Relaxed point defects in Sr2ZrGe4O12 (P4/nbm)

Each is one defect in a periodic cell, named by the atoms that it adds and removes. Nearby atoms may have rearranged, and its site needn't be the most stable one. Unless it was free, the lattice is the bulk crystal's, which may come from another functional.

One Sr vacancy (Ge16O48Sr7Zr4, net moment 2 μB), relaxed in r2SCAN:
75
Lattice="0 0 10.321 0 -10.0914 -5.1605 10.0914 0 5.1605" pbc="T T T"
O 1.935 -9.367 -1.249
O 4.285 -8.112 -1.215
O 0.739 -7.018 -1.212
O 3.081 -5.746 -1.218
Sr 5.038 -10.056 0
Zr 2.515 -7.576 0
Sr 0.036 -5.053 0
Sr 5.046 -5.046 0
O 3.073 -9.352 1.212
O 0.724 -8.156 1.249
O 4.346 -7.01 1.218
O 1.98 -5.806 1.215
O 6.281 -8.908 1.978
O 8.908 -6.281 1.978
O 3.852 -3.852 2.012
O 1.299 -1.299 1.952
Ge 0.172 -2.502 2.547
Ge 2.502 -0.172 2.547
Ge 7.611 -9.967 2.567
Ge 5.219 -7.59 2.584
Ge 9.967 -7.611 2.567
Ge 7.59 -5.219 2.584
Ge 2.52 -4.916 2.591
Ge 4.916 -2.52 2.591
O 8.9 -8.9 3.194
O 6.278 -6.278 3.206
O 1.176 -3.881 3.164
O 3.881 -1.176 3.164
O 0.75 -6.955 3.937
O 3.106 -5.81 3.947
O 5.81 -3.106 3.947
O 6.955 -0.75 3.937
O 1.947 -9.3 3.953
O 4.34 -8.17 3.952
O 8.17 -4.34 3.952
O 9.3 -1.947 3.953
Zr 2.461 -7.631 5.16
Sr 5.046 -5.046 5.16
Zr 7.631 -2.461 5.16
Sr 0 0 5.16
O 3.137 -9.342 6.384
O 0.791 -8.144 6.368
O 4.281 -6.985 6.374
O 1.921 -5.752 6.369
O 6.985 -4.281 6.374
O 9.342 -3.137 6.384
O 5.752 -1.921 6.369
O 8.144 -0.791 6.368
O 3.814 -3.814 7.115
O 1.191 -1.191 7.127
O 6.211 -8.916 7.157
O 8.916 -6.211 7.157
Ge 5.176 -7.571 7.73
Ge 7.571 -5.176 7.73
Ge 2.502 -4.872 7.737
Ge 4.872 -2.502 7.737
Ge 7.59 -9.919 7.774
Ge 9.919 -7.59 7.774
Ge 0.124 -2.48 7.754
Ge 2.48 -0.124 7.754
O 6.239 -6.239 8.309
O 1.184 -3.81 8.343
O 3.81 -1.184 8.343
O 8.792 -8.792 8.369
O 8.112 -4.285 9.106
O 5.746 -3.081 9.103
O 9.367 -1.935 9.072
O 7.018 -0.739 9.109
Sr 10.056 -5.038 10.321
Zr 7.576 -2.515 10.321
Sr 5.053 -0.036 10.321
O 7.01 -4.346 11.539
O 9.352 -3.073 11.533
O 5.806 -1.98 11.536
O 8.156 -0.724 11.57
